Relaxed crystal structures

AgTaNbS4 (P3m1), relaxed in r2SCAN+rVV10:
{"group": "P3m1", "cell": {"a": 3.359, "c": 13.404}, "sites": [["Ag", "1a", 0, 0, 0], ["Ta", "1b", "1/3", "2/3", 0.295], ["Nb", "1a", 0, 0, 0.7459], ["S", "1a", 0, 0, 0.1794], ["S", "1a", 0, 0, 0.4073], ["S", "1b", "1/3", "2/3", 0.6331], ["S", "1b", "1/3", "2/3", 0.8635]]}

Pb2NbS2 (R3m), relaxed in r2SCAN+rVV10:
{"group": "R3m", "cell": {"a": 3.387, "c": 35.298}, "sites": [["Nb", "3a", 0, 0, 0.3333], ["S", "3a", 0, 0, 0.0432], ["S", "3a", 0, 0, 0.9567], ["Pb", "3a", 0, 0, 0.1224], ["Pb", "3a", 0, 0, 0.8771]]}

NaNb2S4 (Pmm2), relaxed in r2SCAN+rVV10:
{"group": "Pmm2", "cell": {"a": 3.385, "b": 7.162, "c": 5.803}, "sites": [["Nb", "1a", 0, 0, 0], ["Nb", "1c", 0.5, 0, 0.4883], ["S", "2g", 0, 0.2177, 0.3276], ["S", "2h", 0.5, 0.2139, 0.8283], ["Na", "1b", 0, 0.5, 0.6732]]}

NaNb2S4 (P2/m), relaxed in LDA:
{"group": "P2/m", "cell": {"a": 5.692, "b": 3.32, "c": 7.375, "beta": 105.26}, "sites": [["Nb", "1a", 0, 0, 0], ["Nb", "1e", 0.5, 0.5, 0], ["Na", "1g", 0.5, 0, 0.5], ["S", "2m", 0.742, 0, 0.2189], ["S", "2n", 0.2388, 0.5, 0.2198]]}

NaNb2S4 (P2/m), relaxed in r2SCAN+rVV10:
{"group": "P2/m", "cell": {"a": 5.844, "b": 3.417, "c": 7.312, "beta": 105.91}, "sites": [["Nb", "1a", 0, 0, 0], ["Nb", "1e", 0.5, 0.5, 0], ["Na", "1g", 0.5, 0, 0.5], ["S", "2m", 0.7422, 0, 0.2187], ["S", "2n", 0.2385, 0.5, 0.2198]]}

NaTi2NbS6 (P-31m), relaxed in r2SCAN+rVV10:
{"group": "P-31m", "cell": {"a": 5.89, "c": 6.94}, "sites": [["Nb", "1a", 0, 0, 0], ["Ti", "2c", "1/3", "2/3", 0], ["Na", "1b", 0, 0, 0.5], ["S", "6k", 0.34, 0, 0.2112]]}

NaBiNb2S4 (R-3m), relaxed in r2SCAN+rVV10:
{"group": "R-3m", "cell": {"a": 3.393, "c": 47.249}, "sites": [["Bi", "3a", 0, 0, 0], ["Na", "3b", 0, 0, 0.5], ["Nb", "6c", 0, 0, 0.4252], ["S", "6c", 0, 0, 0.0597], ["S", "6c", 0, 0, 0.125]]}

NaBiNb2S4 (R-3m), relaxed in LDA:
{"group": "R-3m", "cell": {"a": 3.341, "c": 46.82}, "sites": [["Bi", "3a", 0, 0, 0], ["Na", "3b", 0, 0, 0.5], ["Nb", "6c", 0, 0, 0.4252], ["S", "6c", 0, 0, 0.0596], ["S", "6c", 0, 0, 0.1249]]}

LiTaNbS4 (P2/m), relaxed in LDA:
{"group": "P2/m", "cell": {"a": 5.692, "b": 3.3, "c": 6.545, "beta": 106.41}, "sites": [["Ta", "1a", 0, 0, 0], ["Nb", "1e", 0.5, 0.5, 0], ["Li", "1g", 0.5, 0, 0.5], ["S", "2m", 0.7509, 0, 0.2485], ["S", "2n", 0.243, 0.5, 0.2494]]}

LiBiNb2S4 (R-3m), relaxed in r2SCAN+rVV10:
{"group": "R-3m", "cell": {"a": 3.373, "c": 45.308}, "sites": [["Bi", "3a", 0, 0, 0], ["Li", "3b", 0, 0, 0.5], ["Nb", "6c", 0, 0, 0.4293], ["S", "6c", 0, 0, 0.0622], ["S", "6c", 0, 0, 0.1307]]}
